Relaxed surfaces of Ni2NbSb (Fm-3m)

Miller indices refer to the conventional cell with roughly a = 6.2 Å. A slab's termination, or an adsorbate's site, needn't be the most stable one. Unless it was free, the lattice is the bulk crystal's, which may come from another functional.

A (100) slab (6 Nb, 12 Ni and 6 Sb atoms), relaxed in RPBE with the first 12 atoms held:
24
Lattice="4.4227 0 0 0 8.8453 0 0 0 24.1619" pbc="T T F"
Ni 2.211 0 10.517
Ni 0 2.211 10.517
Ni 2.211 4.423 10.517
Ni 0 6.634 10.517
Sb 0 0 12.081
Nb 2.211 2.211 12.081
Sb 0 4.423 12.081
Nb 2.211 6.634 12.081
Ni 2.211 0 13.645
Ni 0 2.211 13.645
Ni 2.211 4.423 13.645
Ni 0 6.634 13.645
Sb 2.211 5.469 7.123
Ni 0 6.618 7.882
Sb 2.211 2.152 8.826
Nb 0 4.423 9.076
Nb 0 8.706 9.136
Ni 2.211 6.725 9.327
Ni 2.211 6.543 14.835
Nb 0 4.562 15.026
Nb 0 0 15.086
Sb 2.211 2.27 15.336
Ni 0 6.65 16.28
Sb 2.211 7.799 17.039

A (100) slab (6 Nb, 12 Ni and 6 Sb atoms), relaxed in RPBE with the first 14 atoms held:
24
Lattice="4.4227 0 0 0 8.8453 0 0 0 24.1619" pbc="T T F"
Sb 2.211 5.469 5.873
Ni 0 6.618 6.632
Sb 2.211 2.152 7.576
Nb 0 4.423 7.826
Nb 0 8.706 7.886
Ni 2.211 6.725 8.077
Ni 2.211 0 9.267
Ni 0 2.211 9.267
Ni 2.211 4.423 9.267
Ni 0 6.634 9.267
Sb 0 0 10.831
Nb 2.211 2.211 10.831
Sb 0 4.423 10.831
Nb 2.211 6.634 10.831
Ni 2.211 4.212 12.35
Ni 0 2.334 12.369
Ni 0 6.827 12.367
Ni 2.211 8.773 12.453
Ni 2.211 6.347 13.59
Nb 0 4.671 13.706
Nb 0 0.187 13.829
Sb 2.211 2.261 14.131
Ni 0 6.761 14.936
Sb 2.211 7.85 15.674

A (100) slab with H added as an adsorbate (1 H, 12 Nb, 24 Ni and 12 Sb atoms), relaxed in RPBE with the first 28 atoms held:
49
Lattice="8.8453 0 0 0 8.8453 0 0 0 24.1619" pbc="T T F"
Sb 2.211 5.469 5.873
Sb 6.634 5.469 5.873
Ni 0 6.618 6.632
Ni 4.423 6.618 6.632
Sb 2.211 2.152 7.576
Sb 6.634 2.152 7.576
Nb 0 4.423 7.826
Nb 4.423 4.423 7.826
Nb 0 8.706 7.886
Nb 4.423 8.706 7.886
Ni 2.211 6.725 8.077
Ni 6.634 6.725 8.077
Ni 2.211 0 9.267
Ni 6.634 0 9.267
Ni 0 2.211 9.267
Ni 4.423 2.211 9.267
Ni 2.211 4.423 9.267
Ni 6.634 4.423 9.267
Ni 0 6.634 9.267
Ni 4.423 6.634 9.267
Sb 0 0 10.831
Sb 4.423 0 10.831
Nb 2.211 2.211 10.831
Nb 6.634 2.211 10.831
Sb 0 4.423 10.831
Sb 4.423 4.423 10.831
Nb 2.211 6.634 10.831
Nb 6.634 6.634 10.831
Ni 2.183 8.793 12.082
Ni 2.174 4.422 12.236
Ni 6.638 4.174 12.332
Ni 8.838 6.838 12.435
Ni 4.541 6.916 12.41
Ni 8.668 2.227 12.472
Ni 4.595 2.279 12.482
Ni 6.751 8.731 12.685
Ni 2.282 6.606 13.518
Ni 6.661 6.239 13.623
Nb 4.383 4.718 13.657
Nb 8.839 4.598 13.757
Nb 0.491 0.089 13.937
Nb 3.946 0.163 13.859
Sb 2.214 2.573 14.122
Sb 6.632 2.24 14.17
Ni 0.035 6.689 15.02
Ni 4.539 6.829 14.957
Sb 6.728 8.095 15.397
H 0.016 5.114 15.597
Sb 2.283 7.713 15.92

A (100) slab (12 Nb, 24 Ni and 12 Sb atoms), relaxed in RPBE with the first 28 atoms held:
48
Lattice="8.8453 0 0 0 8.8453 0 0 0 24.1619" pbc="T T F"
Sb 2.211 5.469 5.873
Sb 6.634 5.469 5.873
Ni 0 6.618 6.632
Ni 4.423 6.618 6.632
Sb 2.211 2.152 7.576
Sb 6.634 2.152 7.576
Nb 0 4.423 7.826
Nb 4.423 4.423 7.826
Nb 0 8.706 7.886
Nb 4.423 8.706 7.886
Ni 2.211 6.725 8.077
Ni 6.634 6.725 8.077
Ni 2.211 0 9.267
Ni 6.634 0 9.267
Ni 0 2.211 9.267
Ni 4.423 2.211 9.267
Ni 2.211 4.423 9.267
Ni 6.634 4.423 9.267
Ni 0 6.634 9.267
Ni 4.423 6.634 9.267
Sb 0 0 10.831
Sb 4.423 0 10.831
Nb 2.211 2.211 10.831
Nb 6.634 2.211 10.831
Sb 0 4.423 10.831
Sb 4.423 4.423 10.831
Nb 2.211 6.634 10.831
Nb 6.634 6.634 10.831
Ni 2.21 8.774 12.046
Ni 2.228 4.41 12.223
Ni 4.513 2.264 12.422
Ni 6.644 4.155 12.36
Ni 4.519 6.934 12.432
Ni 8.785 6.911 12.429
Ni 8.592 2.217 12.618
Ni 6.792 8.729 12.732
Ni 2.227 6.592 13.512
Nb 0.036 4.69 13.65
Nb 4.404 4.702 13.672
Ni 6.648 6.218 13.664
Nb 0.59 0.126 13.91
Nb 3.879 0.173 13.901
Sb 6.498 2.223 14.175
Sb 2.187 2.628 14.167
Ni 4.497 6.813 14.949
Ni 8.808 6.78 14.968
Sb 6.655 8.06 15.451
Sb 2.238 7.612 15.955

A (100) slab with OH added as an adsorbate (1 H, 12 Nb, 24 Ni, 1 O and 12 Sb atoms), relaxed in RPBE with the first 28 atoms held:
50
Lattice="8.8453 0 0 0 8.8453 0 0 0 24.1619" pbc="T T F"
Sb 2.211 5.469 5.873
Sb 6.634 5.469 5.873
Ni 0 6.618 6.632
Ni 4.423 6.618 6.632
Sb 2.211 2.152 7.576
Sb 6.634 2.152 7.576
Nb 0 4.423 7.826
Nb 4.423 4.423 7.826
Nb 0 8.706 7.886
Nb 4.423 8.706 7.886
Ni 2.211 6.725 8.077
Ni 6.634 6.725 8.077
Ni 2.211 0 9.267
Ni 6.634 0 9.267
Ni 0 2.211 9.267
Ni 4.423 2.211 9.267
Ni 2.211 4.423 9.267
Ni 6.634 4.423 9.267
Ni 0 6.634 9.267
Ni 4.423 6.634 9.267
Sb 0 0 10.831
Sb 4.423 0 10.831
Nb 2.211 2.211 10.831
Nb 6.634 2.211 10.831
Sb 0 4.423 10.831
Sb 4.423 4.423 10.831
Nb 2.211 6.634 10.831
Nb 6.634 6.634 10.831
Ni 6.663 8.795 12.089
Ni 6.741 4.426 12.266
Ni 4.282 2.273 12.402
Ni 2.158 4.153 12.384
Ni 0.008 6.81 12.446
Ni 4.319 6.882 12.383
Ni 0.188 2.302 12.559
Ni 2.015 8.719 12.689
Ni 6.56 6.606 13.531
Ni 2.189 6.247 13.615
Nb 4.463 4.702 13.65
Nb 4.826 0.127 13.839
Nb 8.354 0.088 13.924
Nb 0.018 4.621 13.85
Sb 6.584 2.519 14.057
Sb 2.288 2.18 14.16
Ni 4.312 6.776 14.958
Ni 8.794 6.785 15.044
Sb 2.157 8.073 15.416
O 0.027 4.816 15.851
Sb 6.511 7.787 15.921
H 8.066 4.603 16.352

A (111) slab (6 Nb, 12 Ni and 6 Sb atoms), relaxed in RPBE with the first 10 atoms held:
24
Lattice="4.4227 0 0 0 7.6603 0 0 0 25.6133" pbc="T T F"
Sb 2.211 1.277 11.001
Sb 0 5.107 11.001
Ni 0 0 11.904
Ni 2.211 3.83 11.904
Nb 0 2.553 12.807
Nb 2.211 6.384 12.807
Ni 2.211 1.277 13.709
Ni 0 5.107 13.709
Sb 0 0 14.612
Sb 2.211 3.83 14.612
Sb 0 2.532 7.544
Ni 2.211 1.325 8.462
Ni 0 5.08 8.486
Ni 2.211 6.394 8.535
Nb 2.211 3.964 9.162
Nb 0 7.56 9.185
Ni 0 2.547 10.26
Ni 0 2.56 15.353
Nb 0 5.207 16.428
Nb 2.211 1.143 16.451
Ni 0 0.027 17.127
Ni 2.211 6.373 17.078
Ni 2.211 3.782 17.151
Sb 0 2.575 18.069

A (111) slab (6 Nb, 12 Ni and 6 Sb atoms), relaxed in RPBE with the first 13 atoms held:
24
Lattice="4.4227 0 0 0 7.6603 0 0 0 25.6133" pbc="T T F"
Sb 0 2.532 6.294
Ni 2.211 1.325 7.212
Ni 0 5.08 7.236
Ni 2.211 6.394 7.285
Nb 2.211 3.964 7.912
Nb 0 7.56 7.935
Ni 0 2.547 9.01
Sb 2.211 1.277 9.751
Sb 0 5.107 9.751
Ni 0 0 10.654
Ni 2.211 3.83 10.654
Nb 0 2.553 11.557
Nb 2.211 6.384 11.557
Ni 0 5.04 12.65
Ni 2.211 1.397 12.718
Sb 0 7.577 13.322
Sb 2.211 3.948 13.463
Ni 0 2.483 14.091
Nb 2.211 1.175 15.264
Nb 0 5.204 15.275
Ni 0 0.036 15.867
Ni 2.211 6.397 15.873
Ni 2.211 3.81 16.012
Sb 0 2.572 16.842

A (111) slab with H added as an adsorbate (1 H, 12 Nb, 24 Ni and 12 Sb atoms), relaxed in RPBE with the first 26 atoms held:
49
Lattice="4.4227 7.6603 0 -4.4227 7.6603 0 0 0 25.6133" pbc="T T F"
Sb 0 2.532 6.294
Sb 0 10.193 6.294
Ni 0 5.08 7.236
Ni -2.211 8.985 7.212
Ni 2.211 8.985 7.212
Ni 0 12.741 7.236
Ni -2.211 6.394 7.285
Ni 2.211 6.394 7.285
Nb -2.211 3.964 7.912
Nb 2.211 3.964 7.912
Nb 0 7.56 7.935
Nb 0 15.221 7.935
Ni 0 2.547 9.01
Ni 0 10.207 9.01
Sb 0 5.107 9.751
Sb -2.211 8.937 9.751
Sb 2.211 8.937 9.751
Sb 0 12.767 9.751
Ni 0 0 10.654
Ni -2.211 3.83 10.654
Ni 2.211 3.83 10.654
Ni 0 7.66 10.654
Nb 0 2.553 11.557
Nb -2.211 6.384 11.557
Nb 2.211 6.384 11.557
Nb 0 10.214 11.557
Ni -0.027 5.079 12.623
Ni -2.218 9.001 12.732
Ni 2.224 9.06 12.724
Ni -0.017 12.662 12.656
Sb 0.016 7.593 13.324
Sb -0.012 15.19 13.33
Sb 2.169 3.922 13.433
Sb -2.209 3.939 13.467
Ni 0.001 2.382 14.115
Ni -0.035 10.156 14.114
Nb -0.013 5.208 15.251
Nb -2.21 8.848 15.272
Nb 2.194 8.847 15.269
Nb -0.031 12.858 15.292
Ni -0.02 0.079 15.902
Ni 2.186 6.398 15.88
Ni -0.027 7.689 15.864
Ni -2.221 6.416 15.998
Ni -2.211 11.469 15.982
Ni 2.191 11.465 16.017
H 0.698 14.094 16.734
Sb -0.011 2.607 16.864
Sb -0.014 10.229 16.859

A (111) slab with H added as an adsorbate (1 H, 12 Nb, 24 Ni and 12 Sb atoms), relaxed in RPBE with the first 26 atoms held:
49
Lattice="4.4227 7.6603 0 -4.4227 7.6603 0 0 0 25.6133" pbc="T T F"
Sb 0 2.532 6.294
Sb 0 10.193 6.294
Ni 0 5.08 7.236
Ni -2.211 8.985 7.212
Ni 2.211 8.985 7.212
Ni 0 12.741 7.236
Ni -2.211 6.394 7.285
Ni 2.211 6.394 7.285
Nb -2.211 3.964 7.912
Nb 2.211 3.964 7.912
Nb 0 7.56 7.935
Nb 0 15.221 7.935
Ni 0 2.547 9.01
Ni 0 10.207 9.01
Sb 0 5.107 9.751
Sb -2.211 8.937 9.751
Sb 2.211 8.937 9.751
Sb 0 12.767 9.751
Ni 0 0 10.654
Ni -2.211 3.83 10.654
Ni 2.211 3.83 10.654
Ni 0 7.66 10.654
Nb 0 2.553 11.557
Nb -2.211 6.384 11.557
Nb 2.211 6.384 11.557
Nb 0 10.214 11.557
Ni 0 5.057 12.612
Ni -2.208 9.03 12.729
Ni 2.208 9.03 12.729
Ni 0 12.696 12.657
Sb 0 7.566 13.34
Sb 0 15.223 13.318
Sb -2.204 3.932 13.45
Sb 2.204 3.932 13.45
Ni 0 2.432 14.115
Ni 0 10.117 14.11
Nb 0 5.194 15.269
Nb -2.22 8.84 15.272
Nb 2.22 8.84 15.272
Nb 0 12.879 15.271
Ni 0 0.041 15.867
Ni 0 7.759 15.899
Ni -2.207 6.39 15.968
Ni 2.207 6.39 15.968
Ni -2.218 11.457 15.994
Ni 2.218 11.457 15.994
H 0 6.436 16.808
Sb 0 2.575 16.855
Sb 0 10.27 16.873

A (111) slab with H added as an adsorbate (1 H, 12 Nb, 24 Ni and 12 Sb atoms), relaxed in RPBE with the first 26 atoms held:
49
Lattice="4.4227 7.6603 0 -4.4227 7.6603 0 0 0 25.6133" pbc="T T F"
Sb 0 2.532 6.294
Sb 0 10.193 6.294
Ni 0 5.08 7.236
Ni -2.211 8.985 7.212
Ni 2.211 8.985 7.212
Ni 0 12.741 7.236
Ni -2.211 6.394 7.285
Ni 2.211 6.394 7.285
Nb -2.211 3.964 7.912
Nb 2.211 3.964 7.912
Nb 0 7.56 7.935
Nb 0 15.221 7.935
Ni 0 2.547 9.01
Ni 0 10.207 9.01
Sb 0 5.107 9.751
Sb -2.211 8.937 9.751
Sb 2.211 8.937 9.751
Sb 0 12.767 9.751
Ni 0 0 10.654
Ni -2.211 3.83 10.654
Ni 2.211 3.83 10.654
Ni 0 7.66 10.654
Nb 0 2.553 11.557
Nb -2.211 6.384 11.557
Nb 2.211 6.384 11.557
Nb 0 10.214 11.557
Ni 0.034 5.024 12.667
Ni -2.211 9.081 12.707
Ni 2.211 9.056 12.69
Ni -0.034 12.684 12.667
Sb -0.01 7.565 13.311
Sb 0.01 15.225 13.311
Sb 2.211 3.931 13.514
Sb -2.211 3.966 13.453
Ni -0.042 2.468 14.098
Ni 0.042 10.128 14.098
Nb 2.211 8.867 15.229
Nb 0.007 5.214 15.304
Nb -2.211 8.874 15.25
Nb -0.007 12.875 15.304
Ni -0.002 0.054 15.833
Ni -2.211 6.406 15.847
Ni 0.002 7.714 15.833
Ni 2.211 6.398 15.936
Ni 2.211 11.485 16.002
Ni 2.211 3.829 16.115
Sb -0.02 2.566 16.855
Sb 0.02 10.226 16.855
H 2.211 5.184 17.017

A (111) slab with OH added as an adsorbate (1 H, 12 Nb, 24 Ni, 1 O and 12 Sb atoms), relaxed in RPBE with the first 26 atoms held:
50
Lattice="4.4227 7.6603 0 -4.4227 7.6603 0 0 0 25.6133" pbc="T T F"
Sb 0 2.532 6.294
Sb 0 10.193 6.294
Ni 0 5.08 7.236
Ni -2.211 8.985 7.212
Ni 2.211 8.985 7.212
Ni 0 12.741 7.236
Ni -2.211 6.394 7.285
Ni 2.211 6.394 7.285
Nb -2.211 3.964 7.912
Nb 2.211 3.964 7.912
Nb 0 7.56 7.935
Nb 0 15.221 7.935
Ni 0 2.547 9.01
Ni 0 10.207 9.01
Sb 0 5.107 9.751
Sb -2.211 8.937 9.751
Sb 2.211 8.937 9.751
Sb 0 12.767 9.751
Ni 0 0 10.654
Ni -2.211 3.83 10.654
Ni 2.211 3.83 10.654
Ni 0 7.66 10.654
Nb 0 2.553 11.557
Nb -2.211 6.384 11.557
Nb 2.211 6.384 11.557
Nb 0 10.214 11.557
Ni 2.301 8.953 12.628
Ni -0.18 5.124 12.651
Ni -2.196 9.036 12.7
Ni 0.032 12.633 12.652
Sb 0.011 7.644 13.322
Sb 0.035 15.134 13.343
Sb 2.118 4.06 13.389
Sb 2.165 11.492 13.466
Ni 0.135 2.446 14.092
Ni -0.252 10.41 14.185
Nb -2.21 8.73 15.219
Nb 2.159 8.786 15.174
Nb -0.097 5.127 15.261
Nb -0.053 12.812 15.567
Ni 2.16 6.287 15.816
Ni 4.338 7.717 15.838
Ni -0.049 7.561 15.853
Ni -2.255 11.351 15.908
Ni 2.184 11.266 15.992
Ni -2.219 6.346 16.336
Sb -0.004 2.5 16.855
Sb -0.072 10.022 16.869
O 0.716 13.333 17.448
H 0.966 12.614 18.057

A (111) slab with OH added as an adsorbate (1 H, 12 Nb, 24 Ni, 1 O and 12 Sb atoms), relaxed in RPBE with the first 26 atoms held:
50
Lattice="4.4227 7.6603 0 -4.4227 7.6603 0 0 0 25.6133" pbc="T T F"
Sb 0 2.532 6.294
Sb 0 10.193 6.294
Ni 0 5.08 7.236
Ni -2.211 8.985 7.212
Ni 2.211 8.985 7.212
Ni 0 12.741 7.236
Ni -2.211 6.394 7.285
Ni 2.211 6.394 7.285
Nb -2.211 3.964 7.912
Nb 2.211 3.964 7.912
Nb 0 7.56 7.935
Nb 0 15.221 7.935
Ni 0 2.547 9.01
Ni 0 10.207 9.01
Sb 0 5.107 9.751
Sb -2.211 8.937 9.751
Sb 2.211 8.937 9.751
Sb 0 12.767 9.751
Ni 0 0 10.654
Ni -2.211 3.83 10.654
Ni 2.211 3.83 10.654
Ni 0 7.66 10.654
Nb 0 2.553 11.557
Nb -2.211 6.384 11.557
Nb 2.211 6.384 11.557
Nb 0 10.214 11.557
Ni -2.141 8.985 12.64
Ni -0.16 12.794 12.641
Ni 0.024 4.969 12.657
Ni 2.23 9.015 12.701
Sb 0.023 7.475 13.326
Sb -4.404 7.644 13.327
Sb -2.305 4.033 13.387
Sb 2.175 3.854 13.472
Ni 0.122 10.077 14.098
Ni -0.229 2.735 14.176
Nb 2.219 8.732 15.222
Nb -2.266 8.802 15.19
Nb -0.079 12.79 15.254
Nb -0.059 5.173 15.547
Ni -2.251 6.308 15.83
Ni -0.086 7.752 15.819
Ni 2.182 11.365 15.913
Ni -0.048 15.22 15.863
Ni -2.232 11.287 15.999
Ni 2.189 6.369 16.339
Sb -0.063 2.377 16.865
Sb 0.006 10.18 16.865
O 0.734 5.61 17.445
H 0.252 6.302 17.938

A (111) slab (12 Nb, 24 Ni and 12 Sb atoms), relaxed in RPBE with the first 26 atoms held:
48
Lattice="4.4227 7.6603 0 -4.4227 7.6603 0 0 0 25.6133" pbc="T T F"
Sb 0 2.532 6.294
Sb 0 10.193 6.294
Ni 0 5.08 7.236
Ni -2.211 8.985 7.212
Ni 2.211 8.985 7.212
Ni 0 12.741 7.236
Ni -2.211 6.394 7.285
Ni 2.211 6.394 7.285
Nb -2.211 3.964 7.912
Nb 2.211 3.964 7.912
Nb 0 7.56 7.935
Nb 0 15.221 7.935
Ni 0 2.547 9.01
Ni 0 10.207 9.01
Sb 0 5.107 9.751
Sb -2.211 8.937 9.751
Sb 2.211 8.937 9.751
Sb 0 12.767 9.751
Ni 0 0 10.654
Ni -2.211 3.83 10.654
Ni 2.211 3.83 10.654
Ni 0 7.66 10.654
Nb 0 2.553 11.557
Nb -2.211 6.384 11.557
Nb 2.211 6.384 11.557
Nb 0 10.214 11.557
Ni -0.001 5.039 12.658
Ni -2.211 9.05 12.723
Ni 2.211 9.053 12.723
Ni 0.006 12.707 12.655
Sb 0.001 7.574 13.323
Sb -0.001 15.239 13.325
Sb -2.21 3.943 13.466
Sb 2.216 3.948 13.462
Ni 0.007 2.483 14.091
Ni -0.002 10.135 14.092
Nb 0.003 5.204 15.278
Nb -2.208 8.834 15.267
Nb 2.215 8.836 15.266
Nb 0.007 12.866 15.276
Ni 0.004 0.036 15.87
Ni -2.207 6.398 15.883
Ni 2.216 6.397 15.872
Ni 0.004 7.698 15.867
Ni -2.206 11.472 16.011
Ni 2.215 11.472 16.017
Sb 0.005 2.575 16.842
Sb 0.004 10.232 16.841
